Relaxed structures: Fmmm Cs2P3(001) on Fm-3m CaO(100)

1 cell of Cs2P3(001) on 4 of CaO(100), with [1-10] along [011]; the film is strained by +1.8% and −3.9% in the plane and +1.2% along its normal. The learned potential PET-MAD placed the film on the substrate, for up to three pairs of terminations. DFT then relaxed up to 6 Å on each side of the interface, with the rest of the substrate held and the rest of the film rigid, and the same atoms of each slab alone.

The interface (32 Ca, 12 Cs, 32 O and 18 P atoms), relaxed in r2SCAN+rVV10:
94
Lattice="6.7783 0 0 0 6.7783 0 0 0 56" pbc="T T F"
Ca 1.696 1.692 7.041
Ca 5.085 1.692 7.041
Ca 1.696 5.081 7.041
Ca 5.085 5.081 7.041
O -0.001 3.386 7.072
O 3.389 3.386 7.072
O -0.001 6.775 7.072
O 3.389 6.775 7.072
O 1.694 1.694 9.417
O 5.083 1.694 9.417
Ca 0.001 3.388 9.407
Ca 3.39 3.388 9.407
O 1.694 5.084 9.417
O 5.083 5.084 9.417
Ca 0.001 6.777 9.407
Ca 3.39 6.777 9.407
O 0 0 11.799
O 3.389 0 11.799
Ca 1.695 1.695 11.799
Ca 5.084 1.695 11.799
O 0 3.389 11.799
O 3.389 3.389 11.799
Ca 1.695 5.084 11.799
Ca 5.084 5.084 11.799
Ca 0 0 14.196
Ca 3.389 0 14.196
O 1.695 1.695 14.196
O 5.084 1.695 14.196
Ca 0 3.389 14.196
Ca 3.389 3.389 14.196
O 1.695 5.084 14.196
O 5.084 5.084 14.196
O 0 0 16.592
O 3.389 0 16.592
Ca 1.695 1.695 16.592
Ca 5.084 1.695 16.592
O 0 3.389 16.592
O 3.389 3.389 16.592
Ca 1.695 5.084 16.592
Ca 5.084 5.084 16.592
Ca 0 0 18.989
Ca 3.389 0 18.989
O 1.695 1.695 18.989
O 5.084 1.695 18.989
Ca 0 3.389 18.989
Ca 3.389 3.389 18.989
O 1.695 5.084 18.989
O 5.084 5.084 18.989
O 3.392 0 21.369
O 6.777 0 21.382
Ca 1.694 1.706 21.383
Ca 5.087 1.713 21.373
O 0.006 3.39 21.401
O 3.385 3.389 21.402
Ca 1.694 5.072 21.384
Ca 5.087 5.066 21.374
Ca 3.415 0 23.651
Ca 6.762 0.002 23.698
O 1.698 1.672 23.735
O 5.083 1.692 23.706
O 1.697 5.107 23.739
O 5.083 5.087 23.708
Ca 0.002 3.389 23.801
Ca 3.388 3.387 23.816
Cs 2.106 6.735 26.792
P 2.14 3.355 28.008
P 0.782 2.089 29.102
P 3.494 4.617 29.11
Cs 4.149 1.382 30.195
Cs 0.121 5.317 30.201
P 0.847 2.016 31.249
P 3.424 4.683 31.257
P 2.133 3.349 32.343
Cs 5.523 3.339 33.979
Cs 2.132 6.732 33.976
P 5.526 6.735 35.607
P 0.072 1.255 36.693
P 4.211 5.427 36.691
Cs 3.542 1.959 37.761
Cs 0.735 4.728 37.763
P 0.067 1.259 38.835
P 4.213 5.422 38.834
P 5.522 6.738 39.916
Cs 5.521 3.343 41.549
Cs 2.134 6.728 41.552
P 2.137 3.345 43.18
P 0.843 2.013 44.266
P 3.444 4.656 44.274
Cs 4.167 1.361 45.327
Cs 0.114 5.323 45.323
P 0.821 2.046 46.406
P 3.446 4.639 46.413
P 2.141 3.336 47.485
Cs 2.123 6.744 48.903

The strained slab of Fmmm Cs2P3(001) alone (12 Cs and 18 P atoms), relaxed in r2SCAN+rVV10:
30
Lattice="6.7783 0 0 0 6.7783 0 0 0 35.84" pbc="T T F"
Cs 2.117 6.739 6.879
P 2.141 3.342 8.171
P 0.782 2.077 9.265
P 3.466 4.643 9.265
Cs 4.156 1.394 10.368
Cs 0.11 5.308 10.367
P 0.867 1.992 11.413
P 3.414 4.695 11.415
P 2.126 3.357 12.504
Cs 5.516 3.347 14.139
Cs 2.125 6.74 14.137
P 5.519 6.743 15.768
P 0.065 1.263 16.854
P 4.204 5.435 16.851
Cs 3.535 1.967 17.922
Cs 0.728 4.736 17.924
P 0.06 1.267 18.995
P 4.206 5.431 18.995
P 5.515 6.746 20.077
Cs 5.514 3.351 21.71
Cs 2.126 6.736 21.713
P 2.13 3.354 23.341
P 0.836 2.021 24.426
P 3.437 4.664 24.435
Cs 4.16 1.369 25.488
Cs 0.106 5.332 25.483
P 0.814 2.054 26.567
P 3.438 4.647 26.573
P 2.134 3.344 27.646
Cs 2.116 6.752 29.064
